Relaxed structures from a DFT study of the gas-phase reaction Ru(cymene) + Si(NH2)4 → RuH(NHSi(NH2)3)(cymene); second reactant: a molecular model of an amino group, surface modeled: silicon nitride, cymene: p-cymene

They can include metastable forms and fragments. Learned potentials proposed many of the starting structures.

A free molecule (10 C, 22 H, 4 N, 1 Ru and 1 Si atoms, singlet), relaxed in ωB97X-D3(BJ):
38
pbc="F F F"
Ru 0.56 0.265 0.606
C 2.444 -0.925 3.07
H 1.812 -0.535 3.881
H 3.242 -0.195 2.876
H 2.908 -1.866 3.41
C 1.631 -1.165 1.827
C 2.244 -1.086 0.535
H 3.297 -0.816 0.445
C 1.453 -1.273 -0.633
H 1.913 -1.1 -1.609
C 0.072 -1.601 -0.582
C -0.748 -1.786 -1.846
H -0.052 -1.652 -2.691
C -1.326 -3.204 -1.93
H -0.532 -3.964 -1.856
H -2.043 -3.386 -1.113
H -1.86 -3.355 -2.883
C -1.835 -0.714 -1.981
H -1.375 0.286 -1.968
H -2.393 -0.838 -2.924
H -2.567 -0.784 -1.158
C -0.514 -1.625 0.713
H -1.597 -1.753 0.805
C 0.248 -1.475 1.911
H -0.245 -1.51 2.883
H 1.179 1.407 1.554
N 0.733 1.671 -0.953
H 1.656 1.956 -1.242
Si -0.306 2.77 -0.239
N -1.181 1.521 0.73
H -1.981 1.101 0.275
H -1.453 1.821 1.657
N 0.125 3.962 0.934
H 0.337 4.889 0.596
H 0.775 3.685 1.654
N -1.287 3.623 -1.355
H -1.413 3.285 -2.294
H -1.92 4.365 -1.108

The reactants' complex (10 C, 22 H, 4 N, 1 Ru and 1 Si atoms, triplet), relaxed in ωB97X-D3(BJ):
38
pbc="F F F"
Ru 0.189 0.866 0.727
C 2.98 -0.867 1.848
H 3.079 -0.217 2.73
H 2.51 -1.812 2.164
H 3.996 -1.112 1.495
C 2.183 -0.193 0.758
C 2.34 1.202 0.499
H 3.001 1.796 1.135
C 1.646 1.829 -0.574
H 1.775 2.9 -0.748
C 0.75 1.087 -1.402
C 0.039 1.766 -2.56
H 0.04 2.846 -2.335
C -1.42 1.328 -2.708
H -1.929 1.929 -3.479
H -1.498 0.272 -3.014
H -1.961 1.446 -1.756
C 0.821 1.552 -3.863
H 1.861 1.902 -3.764
H 0.353 2.093 -4.702
H 0.853 0.481 -4.125
C 0.613 -0.31 -1.155
H -0.035 -0.914 -1.795
C 1.314 -0.935 -0.089
H 1.167 -2.003 0.097
N -1.669 0.412 1.901
H -1.553 0.872 2.798
H -2.428 0.866 1.405
Si -1.851 -1.34 2.018
N -0.484 -1.788 2.941
H -0.393 -2.725 3.301
H 0.406 -1.374 2.706
N -3.173 -1.983 2.895
H -4.102 -2.003 2.507
H -3.173 -2.012 3.902
N -2.173 -1.779 0.397
H -2.469 -2.715 0.171
H -1.605 -1.364 -0.326
